Relaxed surfaces of VO (R-3m)

Miller indices refer to the conventional cell with roughly a = 3.0 Å, c = 23.3 Å. A slab's termination, or an adsorbate's site, needn't be the most stable one. Unless it was free, the lattice is the bulk crystal's, which may come from another functional.

A (01-15) slab (30 O and 30 V atoms), relaxed in r2SCAN:
60
Lattice="5.8135 0 0 -1.2405 8.9109 0 0 0 25.9017" pbc="T T F"
V 1.138 1.155 7.701
O -0.27 8.158 8.173
V 1.205 6.625 8.328
V 4.089 6.612 8.348
O 2.643 8.102 8.254
O -0.314 5.083 8.436
O 2.612 5.08 8.44
V 4.047 3.477 8.513
V 1.137 3.632 8.557
O 5.523 1.997 8.747
O 2.565 2.031 8.76
V 2.474 0.001 9.526
V 4.081 8.889 9.531
O 1.045 6.932 10.4
O 3.952 6.927 10.41
V -0.411 5.353 10.538
O 3.927 3.793 10.641
V 2.497 5.352 10.554
O 1.018 3.787 10.668
V 2.436 2.234 10.821
V 5.351 2.231 10.815
O 0.994 0.672 10.976
O 3.903 0.669 10.971
V -0.401 7.619 11.812
V 2.504 7.62 11.814
O -0.562 5.654 12.668
O 2.347 5.657 12.668
V 0.9 4.086 12.823
V 3.806 4.086 12.812
O 5.222 2.524 12.944
O 2.322 2.524 12.957
V 0.83 0.962 13.079
V 3.737 0.963 13.089
O 1.051 8.305 13.234
O 3.956 8.302 13.233
V 0.89 6.34 14.09
V 3.799 6.339 14.087
O 0.735 4.376 14.926
O 3.64 4.378 14.93
V 2.192 2.817 15.086
V 5.107 2.813 15.08
O 0.711 1.261 15.234
O 3.615 1.255 15.26
V 3.806 8.607 15.348
V 0.9 8.606 15.364
O -0.556 7.027 15.502
O 2.35 7.033 15.492
V 5.069 5.047 16.375
V 2.222 5.07 16.37
O 4.977 3.016 17.141
O 2.018 3.051 17.155
V 0.591 1.415 17.345
V 3.495 1.571 17.389
O 0.802 8.876 17.466
O 3.69 8.878 17.462
O 3.659 5.857 17.647
V -0.716 7.334 17.574
V 2.212 7.346 17.554
O 0.759 5.8 17.729
V 0.589 3.892 18.201

A (01-15) slab (30 O and 30 V atoms), relaxed in r2SCAN with the first 22 atoms held:
60
Lattice="5.8135 0 0 -1.2405 8.9109 0 0 0 25.0542" pbc="T T F"
V 0.891 6.341 10.969
V 3.798 6.341 10.969
O 0.731 4.376 11.817
O 3.638 4.376 11.817
V 2.192 2.809 11.974
V 5.098 2.809 11.974
O 0.704 1.246 12.103
O 3.611 1.246 12.103
V 0.883 8.595 12.233
V 3.79 8.595 12.233
O -0.563 7.028 12.39
O 2.344 7.028 12.39
V 2.184 5.063 13.238
V 5.091 5.063 13.238
O 2.024 3.098 14.085
O 4.931 3.098 14.085
V 0.578 1.532 14.242
V 3.485 1.532 14.242
O 0.757 8.88 14.372
O 3.663 8.88 14.372
V -0.731 7.317 14.501
V 2.176 7.317 14.501
O 1.008 6.639 7.452
O 3.915 6.639 7.452
V -0.437 5.225 7.574
V 2.469 5.225 7.574
O 0.968 3.704 7.652
O 3.874 3.704 7.652
V 2.398 2.081 7.784
V 5.305 2.081 7.784
O 0.928 0.681 7.967
O 3.835 0.681 7.967
V -0.423 7.608 8.582
V 2.484 7.608 8.582
O -0.57 5.609 9.595
O 2.336 5.609 9.595
V 0.868 4.041 9.714
V 3.775 4.041 9.714
O 2.296 2.499 9.859
O 5.203 2.499 9.859
V 0.813 0.921 9.987
V 3.72 0.921 9.986
O 1.038 8.284 10.091
O 3.945 8.284 10.091
O 0.726 5.746 14.667
O 3.633 5.746 14.667
V 0.557 3.763 15.502
V 3.464 3.763 15.502
O 0.465 1.747 16.281
O 3.372 1.747 16.281
V 1.935 0.221 16.562
V 4.842 0.221 16.562
O -0.819 7.572 16.616
O 2.088 7.572 16.616
V 0.576 6.037 16.751
V 3.482 6.037 16.751
O 2.005 4.461 16.887
O 4.912 4.461 16.887
V 1.383 2.754 17.777
V 4.29 2.754 17.777

A (01-12) slab (30 O and 30 V atoms), relaxed in r2SCAN:
60
Lattice="5.8135 0 0 2.9593 7.9634 0 0 0 27.0453" pbc="T T F"
O 2.544 1.778 7.556
O 5.451 1.778 7.556
V 1.101 0.356 7.972
V 4.008 0.356 7.972
V 1.148 2.865 8.441
V 4.055 2.865 8.441
O 2.579 6.849 8.476
O 5.485 6.849 8.476
V 4.039 5.425 8.962
V 6.946 5.425 8.962
O 2.614 3.928 9.603
O 5.521 3.928 9.603
O 0.983 1.148 9.894
O 3.89 1.148 9.894
V 5.396 7.658 10.442
V 8.302 7.658 10.442
V 2.455 2.258 10.979
V 5.362 2.258 10.979
O 3.921 6.187 10.972
O 6.828 6.187 10.972
V 2.446 4.758 11.549
V 5.353 4.758 11.549
O 3.909 3.307 12.152
O 6.815 3.307 12.152
O 2.294 0.612 12.367
O 5.2 0.612 12.367
V 3.803 7.108 12.952
V 6.709 7.108 12.952
V 0.838 1.668 13.523
V 3.745 1.668 13.523
O 2.318 5.65 13.523
O 5.225 5.65 13.523
V 3.74 4.192 14.093
V 6.646 4.192 14.093
O 2.29 2.725 14.678
O 5.196 2.725 14.678
O 0.675 0.029 14.894
O 3.581 0.029 14.894
V 5.097 6.542 15.496
V 8.003 6.542 15.496
V 2.128 1.079 16.066
V 5.035 1.079 16.066
O 3.621 5.113 16.074
O 6.528 5.113 16.074
V 2.147 3.642 16.603
V 5.054 3.642 16.603
O 3.6 2.189 17.151
O 6.507 2.189 17.151
O 4.928 7.372 17.442
O 7.835 7.372 17.442
V 3.503 5.875 18.083
V 6.41 5.875 18.083
V 0.528 0.471 18.604
V 3.435 0.471 18.604
O 2.057 4.451 18.569
O 4.964 4.451 18.569
V 3.482 2.981 19.073
V 6.389 2.981 19.073
O 2.039 1.559 19.489
O 4.946 1.559 19.489

A (01-12) slab (18 O and 18 V atoms), relaxed in r2SCAN:
36
Lattice="3.0629 0 0 0 7.9241 0 0 0 28.6732" pbc="T T F"
O 1.531 2.277 7.488
V 0 0.946 7.886
V 0 3.391 8.289
O 1.531 7.445 8.286
V 0 6.031 8.731
O 1.531 4.611 9.284
O 0 1.855 9.771
V 1.531 0.424 10.176
V 1.531 2.99 10.718
O 0 6.918 10.692
V 1.531 5.507 11.218
O 0 4.101 11.718
O 1.531 1.365 12.128
V 0 7.872 12.592
V 0 2.482 13.13
O 1.531 6.444 13.124
V 0 5.016 13.653
O 1.531 3.604 14.135
O 0 0.865 14.538
V 1.531 7.378 15.02
V 1.531 1.987 15.543
O 0 5.95 15.55
V 1.531 4.522 16.082
O 0 3.105 16.545
O 1.531 0.369 16.956
V 0 6.886 17.455
V 0 1.479 17.955
O 1.531 5.476 17.981
V 0 4.045 18.497
O 1.531 2.615 18.903
O 0 7.782 19.39
V 1.531 6.362 19.943
V 1.531 1.078 20.384
O 0 4.949 20.388
V 1.531 3.523 20.788
O 0 2.192 21.186

A (10-14) slab (30 O and 30 V atoms), relaxed in r2SCAN:
60
Lattice="3.0629 0 0 0 17.5178 0 0 0 25.8694" pbc="T T F"
O 1.531 8.686 7.503
O 1.531 11.559 7.514
V 0 10.141 7.558
V 0 7.109 7.699
O 1.531 5.797 7.758
V 1.531 3.814 8.529
V 0 12.445 8.563
V 0 0.414 9.522
O 1.531 1.882 9.479
V 1.531 9.113 9.577
O 0 10.597 9.597
O 1.531 16.437 9.584
O 0 7.615 9.705
V 0 14.923 9.666
O 0 4.599 9.828
V 1.531 6.083 9.789
O 1.531 13.396 9.844
V 0 2.663 10.687
V 1.531 11.444 10.807
O 0 0.711 11.606
O 1.531 9.492 11.713
V 1.531 16.743 11.651
V 0 7.998 11.78
O 0 15.228 11.794
V 0 4.954 11.928
O 1.531 6.48 11.874
O 1.531 3.467 11.99
V 1.531 13.73 11.962
O 0 12.241 12.077
V 1.531 1.512 12.883
V 0 10.289 12.987
O 1.531 17.077 13.793
V 1.531 6.847 13.942
O 0 8.334 13.88
V 0 15.589 13.908
O 0 5.321 13.996
V 1.531 3.803 14.089
O 1.531 14.091 14.076
O 0 2.309 14.157
V 0 12.576 14.219
O 1.531 11.09 14.264
V 0 0.357 15.063
V 1.531 9.138 15.182
O 1.531 7.201 16.042
O 0 15.922 16.027
V 0 5.718 16.081
O 1.531 4.186 16.165
V 1.531 14.396 16.204
O 1.531 1.204 16.273
V 0 2.688 16.293
V 1.531 11.387 16.347
O 0 12.881 16.286
O 0 9.919 16.391
V 0 7.987 17.341
V 1.531 16.874 17.307
O 0 6.004 18.111
V 1.531 4.691 18.171
V 1.531 1.66 18.312
O 0 0.242 18.356
O 0 3.115 18.367
